Relaxed structures from a DFT study of an O vacancy near the interface of amorphous Al2O3 on amorphous InGa3Zn2O8

They can include metastable forms and reference structures, such as a clean host or a free molecule. Learned potentials proposed many of the starting structures, and made any amorphous part.

A reaction's end (Al52Ga30H2In10O157Zn20, charge +2), relaxed in r2SCAN:
271
Lattice="11 0 0 0 11 0 0 0 25.3497" pbc="T T T"
O 7.849 9.371 0.235
Ga 8.335 4.008 0.339
O 0.282 9.899 0.301
In 2.485 3.889 0.506
Zn 7.553 0.313 0.664
Zn 3.607 0.67 0.724
O 5.543 7.134 0.674
Ga 9.577 9.097 0.949
Ga 5.501 5.2 1.018
Ga 3.429 7.324 1.023
O 5.796 3.186 1.221
O 3.651 5.446 1.217
O 8.972 5.533 1.168
O 1.517 7.74 1.223
In 0.016 6.208 1.31
O 8.972 2.856 1.618
O 2.997 2.267 1.706
Zn 10.912 2.861 1.743
O 3.302 10.064 1.715
O 0.357 0.992 1.792
Zn 1.446 9.699 1.927
O 6.262 0.344 2.146
O 8.982 10.57 2.122
O 0.819 4.444 2.319
O 9.865 7.814 2.346
Ga 6.032 2.075 2.632
O 6.009 5.506 2.823
Zn 8.312 6.427 2.811
O 3.937 7.8 2.794
O 7.229 8.014 3.015
Ga 10.272 0.364 3.192
Zn 8.707 3.646 3.339
Ga 5.623 7.283 3.372
Ga 3.861 9.833 3.443
In 7.285 10.022 3.449
Ga 2.833 1.997 3.489
O 0.384 9.835 3.614
O 0.939 6.7 3.833
O 7.281 2.429 3.939
O 4.653 2.532 3.878
Zn 4.778 4.567 3.934
Ga 10.722 8.076 3.974
O 2.88 0.317 4.12
Ga 1.281 4.796 4.087
O 10.002 1.894 4.261
O 8.726 5.246 4.313
Zn 2.779 7.127 4.329
O 5.431 9.752 4.388
O 1.759 2.94 4.594
O 3.11 5.215 4.688
O 8.696 10.688 4.89
O 2.963 8.895 5.042
Zn 1.626 10.34 5.138
Ga 8.314 1.519 5.219
O 5.202 7.22 5.19
Ga 5.493 2.438 5.579
O 5.914 4.247 5.63
O 10.041 7.998 5.641
O 0.527 4.702 5.826
Zn 10.709 2.91 5.871
Ga 4.634 8.852 5.98
O 6.663 1.13 6.114
In 7.814 5.002 6.223
Zn 4.812 5.847 6.414
O 8.758 2.875 6.49
In 2.442 3.863 6.552
Zn 10.758 6.328 6.599
O 4.045 2.429 6.739
In 9.13 9.578 6.677
O 0.572 10.304 6.69
O 4.541 10.449 6.992
O 7.1 9.159 7.192
O 0.96 2.454 7.433
Ga 6.32 10.804 7.401
O 9.197 5.76 7.493
O 1.352 7.061 7.454
O 6.332 6.001 7.648
Zn 1.534 0.595 7.746
O 3.654 5.09 7.751
O 4.232 8.049 7.786
Ga 0.873 8.753 7.763
O 8.855 0.259 8.053
Ga 4.451 1.921 8.451
In 8.04 2.219 8.459
O 10.129 8.874 8.461
O 6.134 1.174 8.697
Zn 2.912 6.72 8.667
Ga 3.871 9.788 8.675
In 6.2 7.822 8.76
O 3.152 0.743 8.897
Ga 5.476 4.827 8.946
O 2.04 9.526 8.909
O 7.15 3.996 9.107
Ga 0.386 2.735 9.207
Zn 8.802 5.117 9.246
O 9.661 3.218 9.496
O 5.511 9.711 9.611
O 0.259 0.877 9.709
O 4.532 3.295 9.663
O 1.658 3.956 9.767
Ga 9.605 10.926 9.75
Ga 9.518 7.903 9.883
O 4.905 6.304 9.955
O 7.793 7.338 9.988
O 10.094 6.238 10.344
Zn 1.912 0.052 10.356
O 8.224 0.992 10.546
Zn 6.314 0.241 10.556
O 2.178 6.949 10.587
Ga 3.105 3.354 10.804
O 9.807 9.47 10.961
In 0.809 5.43 11.093
O 3.028 9.841 11.312
O 2.474 1.772 11.524
In 9.146 2.599 11.607
Zn 7.851 6.307 11.702
Ga 4.449 6.372 11.736
Ga 2.232 8.322 11.849
O 0.02 3.539 11.906
O 5.334 1.05 12.037
O 3.534 4.691 12.024
O 8.251 4.476 12.139
O 6.093 6.871 12.431
Zn 3.687 0.206 12.509
O 10.313 1.136 12.8
Ga 1.099 1.577 12.789
Ga 9.874 9.085 12.786
O 3.513 7.489 12.95
O 0.67 8.344 12.949
O 8.528 7.81 12.98
O 0.689 5.65 13.224
Ga 6.194 1.911 13.367
O 1.974 0.086 13.502
Ga 6.759 8.247 13.493
O 8.044 2.143 13.601
Al 0.095 4.066 13.601
O 6.006 3.717 13.653
Zn 4.122 4.161 13.744
O 6.582 10.034 13.739
Al 7.857 4.088 13.815
O 1.32 2.883 14.048
Al 0.761 7.062 14.207
O 9.754 10.047 14.349
Ga 9.477 0.972 14.53
O 9.612 4.061 14.547
Al 3.75 7.513 14.763
O 7.536 5.554 14.876
O 4.229 5.734 15.009
O 5.55 1.397 15.087
O 5.827 7.619 15.092
O 3.363 9.291 15.091
Al 2.009 10.484 15.132
O 10.389 7.321 15.247
O 2.117 6.807 15.257
Al 6.504 10.877 15.256
O 3.329 3.45 15.486
Al 5.884 5.82 15.634
Al 8.856 6.528 15.668
Al 1.524 2.519 15.814
Al 9.992 9.028 15.816
O 8.118 0.368 15.851
O 10.607 1.904 15.861
Al 2.595 5.151 15.876
O 2.345 0.955 16.035
Al 4.84 2.724 16.142
O 0.911 4.287 16.141
O 8.337 8.238 16.077
O 0.68 9.69 16.073
Al 9.981 3.598 16.322
O 5.873 4.153 16.48
O 5.766 9.853 16.462
Al 6.636 8.274 16.674
Al 4.105 9.387 16.708
O 8.225 2.909 16.824
O 9.169 5.232 16.88
O 4.189 7.689 17.064
Al 7.49 4.496 17.15
O 6.81 6.377 17.219
Al 8.102 1.249 17.387
O 4.376 1.979 17.634
O 2.755 5.333 17.623
O 2.971 10.203 17.675
O 1.65 2.534 17.805
Al 1.196 9.629 17.811
Al 2.772 1.032 17.912
O 6.639 0.724 18.247
O 10.415 3.476 18.187
Al 1.306 4.352 18.209
Al 3.005 7.001 18.167
O 10.302 9.114 18.242
O 1.53 7.966 18.265
O 6.921 8.669 18.405
O 9.44 0.829 18.476
Al 0.025 1.814 18.538
O 0.982 0.22 18.619
O 0.267 5.772 18.588
H 7.839 4.521 18.809
Al 9.657 5.06 18.852
Al 7.336 7.033 18.896
O 9.04 6.797 19.049
Al 10.854 7.468 18.965
Al 5.215 1.645 19.167
H 6.889 3.384 19.315
Al 6.485 10.221 19.337
Al 9.514 10.272 19.39
O 3.529 0.956 19.669
O 6.038 3.311 19.79
O 3.612 6.803 19.812
O 4.906 9.45 19.796
O 1.927 4.258 20.039
O 6.118 6.378 19.991
O 0.515 1.912 20.271
O 7.997 10.07 20.264
Al 1 0.168 20.508
O 5.938 0.758 20.544
O 9.782 4.74 20.62
O 2.123 9.745 20.586
O 0.196 7.525 20.705
Al 5.01 7.846 20.682
Al 3.763 10.471 20.68
Al 5.963 4.843 20.812
Al 2.934 5.515 20.796
O 10.455 10.375 20.842
Al 1.352 3.063 21.233
O 4.319 4.569 21.431
Al 0.06 5.858 21.52
Al 1.76 8.178 21.574
O 6.414 8.346 21.666
Al 6.789 1.524 21.858
O 1.824 6.272 21.917
O 3.654 8.228 21.902
Al 7.644 9.499 21.93
O 8.378 2.362 22.06
Al 8.943 4.292 22.131
O 7.226 4.904 22.083
O 1.074 0.409 22.297
O 2.703 2.478 22.294
O 0.406 4.005 22.375
O 3.975 10.962 22.451
Al 4.149 3.378 22.747
Al 10.668 10.218 22.655
O 5.703 2.537 22.826
O 9.775 5.999 22.781
O 9.155 9.076 22.783
O 6.959 10.972 22.794
Al 2.537 0.839 23.067
O 0.872 8.852 23.063
O 5.038 6.306 23.327
Al 6.64 5.796 23.526
Al 4.248 7.828 23.497
Al 9.298 7.479 23.597
Al 5.351 10.719 23.585
Al 8.904 1.867 23.703
O 10.089 0.578 23.97
O 9.347 3.673 23.997
Al 0.14 4.005 24.094
O 7.636 7.121 24.113
O 5.389 9.071 24.179
O 4.092 3.479 24.488
O 2.918 7.936 24.633
O 2.174 0.549 24.724
Al 5.76 2.59 24.794
Al 1.116 8.384 24.808
O 5.142 0.868 24.89
O 7.567 1.913 24.855
O 6.707 4.595 24.869
O 0.978 5.213 25.011
O 10.343 7.697 25.007
O 0.599 2.626 25.106
Al 6.624 8.202 25.133
Al 0.488 0.756 25.3

A reaction's end (Al52Ga30H2In10O157Zn20, charge +2), relaxed in r2SCAN:
271
Lattice="11 0 0 0 11 0 0 0 25.3497" pbc="T T T"
O 7.858 9.422 0.224
Ga 8.356 3.921 0.252
O 0.26 9.9 0.281
In 2.462 3.911 0.517
Zn 3.585 0.679 0.699
O 5.539 7.193 0.657
Zn 7.608 0.384 0.763
Ga 9.569 9.099 0.933
Ga 5.504 5.233 1.012
Ga 3.432 7.353 1.013
O 5.763 3.199 1.24
O 3.653 5.475 1.199
O 8.952 5.458 1.186
O 1.506 7.732 1.197
In 10.98 6.193 1.264
O 8.947 2.807 1.617
O 2.972 2.273 1.701
Zn 10.889 2.853 1.713
O 3.287 10.083 1.716
O 0.343 0.978 1.77
Zn 1.428 9.714 1.903
O 8.973 10.566 2.144
O 6.258 0.36 2.18
O 0.804 4.438 2.306
O 9.847 7.806 2.322
Ga 6.011 2.094 2.644
O 5.992 5.536 2.821
Zn 8.282 6.425 2.77
O 3.921 7.817 2.798
O 7.221 8.021 3.035
Ga 10.277 0.373 3.182
Zn 8.665 3.694 3.275
Ga 5.607 7.307 3.387
Ga 3.838 9.844 3.445
Ga 2.811 1.999 3.483
In 7.269 10.024 3.475
O 0.368 9.826 3.601
O 0.914 6.699 3.841
O 4.628 2.548 3.886
O 7.263 2.468 3.949
Zn 4.757 4.585 3.919
Ga 10.692 8.071 3.958
O 2.857 0.323 4.131
Ga 1.256 4.798 4.076
O 10.003 1.875 4.274
O 8.713 5.262 4.3
Zn 2.754 7.131 4.316
O 5.404 9.749 4.398
O 1.741 2.943 4.595
O 3.089 5.219 4.681
O 8.661 10.697 4.915
O 2.934 8.894 5.049
Zn 1.591 10.331 5.129
Ga 8.306 1.542 5.206
O 5.181 7.225 5.204
Ga 5.483 2.463 5.576
O 5.898 4.273 5.628
O 10.03 8.014 5.64
O 0.512 4.704 5.826
Zn 10.712 2.901 5.857
Ga 4.596 8.851 5.986
O 6.651 1.154 6.112
In 7.812 5.008 6.202
Zn 4.805 5.85 6.429
O 8.751 2.89 6.492
In 2.434 3.874 6.541
Zn 10.741 6.335 6.577
O 4.041 2.444 6.746
In 9.126 9.596 6.685
O 0.549 10.309 6.694
O 4.526 10.449 6.999
O 7.098 9.175 7.215
O 0.959 2.449 7.434
Ga 6.306 10.817 7.375
O 9.175 5.787 7.489
O 1.315 7.067 7.472
Zn 1.553 0.592 7.728
O 6.324 6.002 7.669
O 3.634 5.099 7.759
O 4.214 8.049 7.8
Ga 0.85 8.762 7.771
O 8.863 0.275 8.062
Ga 4.45 1.929 8.454
In 8.036 2.22 8.455
O 10.114 8.91 8.506
O 6.13 1.169 8.697
Zn 2.883 6.721 8.667
Ga 3.864 9.791 8.687
In 6.191 7.832 8.766
O 3.149 0.755 8.906
O 2.028 9.549 8.895
Ga 5.475 4.834 8.962
O 7.146 3.991 9.134
Ga 0.38 2.723 9.202
Zn 8.801 5.101 9.223
O 9.659 3.218 9.504
O 5.486 9.702 9.639
O 0.245 0.881 9.741
O 4.526 3.303 9.669
O 1.638 3.954 9.783
Ga 9.606 10.905 9.756
Ga 9.496 7.917 9.913
O 4.904 6.309 9.979
O 7.761 7.396 10.04
Zn 1.899 0.055 10.353
O 10.031 6.231 10.378
Zn 6.323 0.226 10.546
O 8.225 0.977 10.559
O 2.103 6.956 10.567
Ga 3.097 3.362 10.806
O 9.798 9.467 11.013
In 0.767 5.424 11.092
O 3.005 9.833 11.305
O 2.481 1.776 11.533
In 9.15 2.573 11.615
Zn 7.894 6.289 11.7
Ga 4.499 6.351 11.763
Ga 2.22 8.306 11.835
O 0.008 3.525 11.924
O 5.354 1.021 12.046
O 3.549 4.689 12.033
O 8.27 4.462 12.181
Zn 3.693 0.198 12.485
O 6.136 6.812 12.494
O 10.323 1.107 12.834
Ga 1.107 1.565 12.796
Ga 9.883 9.081 12.842
O 3.531 7.491 12.924
O 0.679 8.343 12.976
O 8.572 7.757 13.052
O 0.676 5.649 13.233
Ga 6.209 1.876 13.378
O 2.002 0.085 13.507
Ga 6.8 8.216 13.524
O 8.06 2.124 13.631
Al 0.094 4.061 13.612
O 6.02 3.683 13.663
Zn 4.142 4.134 13.74
Al 7.864 4.039 13.836
O 6.623 10.002 13.761
O 1.319 2.877 14.052
Al 0.756 7.059 14.221
O 9.771 10.012 14.431
Ga 9.505 0.935 14.568
O 9.626 4.079 14.59
Al 3.737 7.511 14.732
O 4.215 5.733 14.982
O 5.557 1.366 15.099
O 7.533 5.415 15.062
O 5.877 7.586 15.124
O 3.419 9.283 15.091
Al 2.066 10.483 15.132
O 2.124 6.811 15.253
O 10.433 7.295 15.329
Al 6.53 10.854 15.273
O 3.328 3.441 15.477
Al 5.809 5.838 15.71
Al 8.903 6.505 15.719
Al 1.553 2.51 15.812
O 8.127 0.37 15.878
O 10.64 1.894 15.883
Al 2.595 5.148 15.863
Al 10.04 9.008 15.936
O 2.397 0.959 16.033
Al 4.823 2.69 16.14
O 0.925 4.281 16.148
O 8.361 8.188 16.116
O 0.753 9.678 16.064
Al 10.03 3.581 16.347
O 5.808 4.137 16.489
O 5.815 9.826 16.487
Al 6.673 8.245 16.71
Al 4.155 9.36 16.717
O 8.239 2.909 16.814
Al 7.489 4.494 16.889
O 9.182 5.205 16.971
O 4.225 7.656 17.064
O 6.805 6.319 17.282
Al 8.099 1.253 17.412
O 2.8 5.322 17.606
O 4.411 1.984 17.66
O 3.025 10.208 17.656
O 1.685 2.528 17.801
Al 1.278 9.636 17.786
Al 2.815 1.033 17.922
O 10.294 9.09 18.132
O 10.448 3.465 18.202
Al 1.381 4.334 18.225
Al 3.036 6.988 18.172
O 6.659 0.715 18.291
O 1.569 7.975 18.252
O 9.477 0.832 18.447
O 6.95 8.627 18.437
Al 0.06 1.8 18.531
O 1.009 0.203 18.598
O 0.348 5.779 18.571
H 7.708 4.396 18.838
Al 9.782 5.059 18.867
Al 7.347 7.003 18.948
Al 10.9 7.472 18.938
H 7.226 3.823 19.132
O 9.058 6.742 19.051
Al 5.25 1.637 19.2
Al 9.555 10.271 19.339
Al 6.482 10.175 19.365
O 3.531 0.964 19.672
O 4.87 9.399 19.711
O 3.633 6.781 19.812
O 1.952 4.249 20.042
O 6.146 6.316 20.043
O 6.14 3.097 20.11
O 8.049 10.106 20.216
O 0.546 1.898 20.259
Al 1.05 0.158 20.495
O 5.873 0.599 20.584
O 9.774 4.712 20.611
O 2.176 9.751 20.577
O 0.227 7.534 20.665
Al 5.016 7.841 20.676
Al 3.834 10.482 20.677
Al 2.941 5.518 20.817
O 10.509 10.336 20.784
Al 5.967 4.766 20.876
Al 1.346 3.061 21.242
Al 6.681 1.875 21.529
O 4.302 4.591 21.484
Al 0.066 5.872 21.526
Al 1.79 8.188 21.559
O 6.426 8.485 21.577
O 1.828 6.291 21.913
O 3.675 8.24 21.89
Al 7.696 9.583 21.889
O 8.342 2.392 22.001
O 7.233 4.901 22.126
Al 8.95 4.265 22.174
O 1.085 0.389 22.284
O 2.685 2.466 22.303
O 0.409 4.029 22.363
O 4.009 10.976 22.458
Al 10.691 10.192 22.615
O 9.769 6.066 22.713
O 9.17 9.078 22.734
O 7.164 0.135 22.826
O 5.665 2.541 22.828
Al 4.109 3.382 22.771
O 0.885 8.838 23.043
Al 2.546 0.816 23.065
O 5.085 6.398 23.304
Al 8.523 1.381 23.484
Al 4.282 7.91 23.496
Al 5.447 10.835 23.542
Al 6.654 5.81 23.55
Al 9.297 7.497 23.571
O 10.015 0.493 23.884
O 9.311 3.814 23.968
Al 0.083 3.968 24.082
O 7.646 7.148 24.119
O 5.458 9.161 24.115
O 4.065 3.5 24.503
O 2.945 8.004 24.631
O 2.143 0.538 24.715
Al 5.739 2.629 24.812
Al 1.119 8.39 24.795
O 5.135 0.906 24.889
O 7.557 1.942 24.867
O 6.667 4.601 24.884
O 0.957 5.179 24.993
O 10.337 7.698 24.988
O 0.545 2.596 25.089
Al 6.634 8.254 25.112
Al 0.438 0.755 25.255

A reaction's end (Al52Ga30H2In10O157Zn20, charge +2), relaxed in r2SCAN:
271
Lattice="11 0 0 0 11 0 0 0 25.3497" pbc="T T T"
Ga 8.35 3.935 0.241
O 7.863 9.408 0.206
O 0.262 9.905 0.278
In 2.46 3.908 0.498
O 5.529 7.201 0.592
Zn 3.571 0.68 0.7
Zn 7.609 0.377 0.757
Ga 9.571 9.096 0.933
Ga 5.504 5.239 0.98
Ga 3.429 7.356 1.015
O 5.77 3.201 1.217
O 3.654 5.478 1.167
O 8.944 5.473 1.166
O 1.51 7.737 1.192
In 10.983 6.195 1.275
O 8.93 2.816 1.603
O 2.97 2.278 1.692
Zn 10.875 2.853 1.717
O 3.284 10.076 1.709
O 0.334 0.978 1.773
Zn 1.422 9.726 1.908
O 8.969 10.563 2.135
O 6.257 0.359 2.172
O 0.795 4.435 2.308
O 9.847 7.805 2.322
Ga 6.011 2.096 2.628
O 5.984 5.546 2.792
Zn 8.277 6.42 2.766
O 3.928 7.813 2.79
O 7.218 8.021 3.02
Ga 10.266 0.369 3.188
Zn 8.661 3.683 3.278
Ga 5.609 7.31 3.397
Ga 3.835 9.842 3.441
Ga 2.809 2.002 3.476
In 7.266 10.024 3.474
O 0.363 9.826 3.604
O 0.914 6.7 3.827
O 4.627 2.548 3.869
O 7.256 2.459 3.943
Zn 4.761 4.586 3.904
Ga 10.688 8.069 3.962
O 2.848 0.321 4.116
Ga 1.256 4.796 4.074
O 9.991 1.885 4.265
O 8.698 5.256 4.296
Zn 2.753 7.13 4.315
O 5.402 9.739 4.391
O 1.74 2.941 4.59
O 3.09 5.218 4.665
O 8.67 10.695 4.906
O 2.934 8.895 5.04
Zn 1.592 10.334 5.134
Ga 8.299 1.537 5.207
O 5.175 7.222 5.205
Ga 5.483 2.459 5.563
O 5.895 4.272 5.611
O 10.017 8.004 5.639
O 0.509 4.704 5.82
Zn 10.696 2.907 5.862
Ga 4.593 8.85 5.99
O 6.643 1.14 6.101
In 7.804 5.005 6.209
Zn 4.794 5.84 6.423
O 8.742 2.882 6.492
In 2.427 3.862 6.537
Zn 10.737 6.331 6.588
O 4.042 2.441 6.733
In 9.124 9.591 6.689
O 0.537 10.299 6.691
O 4.522 10.45 6.997
O 7.092 9.171 7.207
O 0.946 2.446 7.432
Ga 6.303 10.813 7.383
O 9.176 5.765 7.493
O 1.318 7.066 7.465
O 6.312 6.002 7.661
Zn 1.52 0.582 7.752
O 3.621 5.093 7.75
O 4.206 8.052 7.802
Ga 0.843 8.755 7.779
O 8.855 0.267 8.069
Ga 4.445 1.926 8.443
In 8.035 2.219 8.467
O 10.107 8.894 8.507
O 6.126 1.172 8.694
Zn 2.88 6.715 8.674
Ga 3.856 9.795 8.687
In 6.184 7.829 8.768
O 3.143 0.757 8.905
O 2.018 9.559 8.893
Ga 5.467 4.831 8.959
O 7.138 3.993 9.117
Ga 0.367 2.727 9.201
Zn 8.789 5.112 9.242
O 9.649 3.219 9.516
O 5.489 9.71 9.628
O 0.242 0.876 9.729
O 4.514 3.299 9.659
O 1.621 3.953 9.791
Ga 9.597 10.906 9.769
Ga 9.491 7.912 9.927
O 4.884 6.303 9.972
O 7.76 7.359 10.022
Zn 1.902 0.064 10.365
O 10.036 6.23 10.391
Zn 6.313 0.236 10.556
O 8.219 0.983 10.565
O 2.101 6.954 10.572
Ga 3.085 3.351 10.796
O 9.784 9.466 11.02
In 0.768 5.423 11.12
O 3.01 9.832 11.304
O 2.465 1.772 11.538
In 9.142 2.578 11.634
Zn 7.869 6.285 11.718
Ga 4.476 6.345 11.761
Ga 2.214 8.308 11.84
O 10.987 3.546 11.96
O 3.533 4.676 12.024
O 5.354 1.027 12.065
O 8.215 4.44 12.163
Zn 3.698 0.188 12.498
O 6.11 6.825 12.478
O 10.314 1.098 12.842
Ga 1.098 1.558 12.813
O 3.515 7.483 12.931
Ga 9.869 9.075 12.856
O 8.549 7.761 13.043
O 0.675 8.349 12.978
O 0.713 5.655 13.262
Ga 6.205 1.866 13.417
O 2.005 0.079 13.511
Ga 6.776 8.197 13.559
O 8.052 2.135 13.652
O 5.977 3.676 13.716
Al 0.1 4.077 13.654
Zn 4.062 4.08 13.735
Al 7.842 4.062 13.841
O 6.602 9.987 13.786
O 1.323 2.874 14.06
Al 0.782 7.079 14.24
O 9.736 10 14.449
Ga 9.486 0.929 14.58
O 9.602 4.13 14.594
Al 3.779 7.503 14.735
O 7.517 5.552 14.868
O 4.194 5.692 14.97
O 5.546 1.328 15.122
O 5.79 7.574 15.12
O 3.42 9.281 15.109
Al 2.056 10.473 15.137
O 2.144 6.833 15.285
O 10.42 7.302 15.303
Al 6.52 10.812 15.309
O 3.319 3.426 15.506
Al 5.856 5.725 15.537
Al 8.895 6.465 15.618
Al 1.513 2.515 15.829
O 8.116 0.352 15.9
O 10.602 1.922 15.871
Al 2.583 5.146 15.875
O 2.349 0.954 16.046
Al 9.999 8.982 15.958
Al 4.832 2.678 16.142
O 0.896 4.298 16.123
O 8.312 8.112 16.13
O 0.733 9.666 16.055
Al 9.948 3.608 16.355
O 5.872 4.092 16.476
O 5.822 9.785 16.543
Al 4.144 9.354 16.736
O 8.23 2.9 16.833
Al 6.654 8.179 16.802
O 9.065 5.258 16.942
O 6.553 6.291 17.232
O 4.203 7.677 17.159
Al 7.445 4.423 17.269
Al 8.089 1.26 17.416
O 2.715 5.332 17.626
O 4.384 1.986 17.661
O 3.012 10.214 17.671
O 1.644 2.544 17.802
Al 1.255 9.645 17.771
Al 2.787 1.045 17.916
H 5.96 6.234 18.012
O 10.249 9.107 18.111
O 10.417 3.503 18.191
Al 1.239 4.375 18.204
Al 2.948 6.997 18.163
O 6.638 0.728 18.282
O 1.506 7.992 18.267
O 9.465 0.861 18.455
Al 0.036 1.833 18.532
O 0.184 5.807 18.527
O 6.962 8.617 18.51
O 0.982 0.204 18.599
H 7.794 4.503 18.892
Al 9.576 5.096 18.9
Al 10.845 7.486 18.972
Al 5.224 1.653 19.199
O 9.031 6.865 19.267
Al 6.482 10.219 19.334
Al 9.579 10.309 19.321
O 3.512 0.964 19.676
O 3.549 6.789 19.809
Al 7.48 7.449 19.751
O 4.911 9.392 19.796
O 6.061 6.302 19.9
O 1.86 4.296 20.044
O 6.071 3.052 20.101
O 8.064 10.14 20.205
O 0.53 1.896 20.259
Al 1.062 0.158 20.485
O 5.865 0.581 20.584
O 9.812 4.7 20.632
Al 4.93 7.769 20.601
O 2.195 9.748 20.595
Al 5.982 4.728 20.743
O 0.279 7.517 20.683
Al 3.84 10.5 20.69
Al 2.915 5.499 20.82
O 10.523 10.321 20.777
Al 1.325 3.065 21.235
O 6.776 8.216 21.279
O 4.315 4.59 21.428
Al 6.655 1.92 21.471
Al 0.093 5.844 21.527
Al 1.805 8.176 21.563
O 3.734 8.234 21.887
Al 7.758 9.589 21.877
O 8.321 2.374 21.986
O 7.233 4.912 22.032
O 1.858 6.286 21.963
Al 8.948 4.246 22.147
O 1.093 0.399 22.274
O 2.693 2.476 22.271
O 0.426 4.02 22.388
O 4.006 10.983 22.467
Al 10.719 10.195 22.612
Al 4.123 3.392 22.735
O 9.788 6.063 22.71
O 9.204 9.064 22.725
O 7.168 0.063 22.82
O 5.664 2.517 22.825
O 0.911 8.846 23.049
Al 2.546 0.84 23.061
O 5.107 6.387 23.24
Al 8.508 1.357 23.461
Al 6.669 5.785 23.49
Al 4.284 7.871 23.503
Al 5.449 10.843 23.533
Al 9.323 7.484 23.57
O 10.012 0.486 23.867
O 9.291 3.817 23.95
O 5.531 9.122 23.971
Al 0.064 3.974 24.09
O 7.654 7.134 24.066
O 4.063 3.494 24.475
O 2.961 8.02 24.633
O 2.135 0.56 24.709
O 7.548 1.913 24.844
Al 5.735 2.615 24.795
O 6.667 4.598 24.844
Al 1.125 8.397 24.798
O 5.132 0.885 24.895
O 0.947 5.18 25
O 10.345 7.701 24.991
O 0.521 2.599 25.094
Al 6.656 8.239 25.067
Al 0.429 0.76 25.255
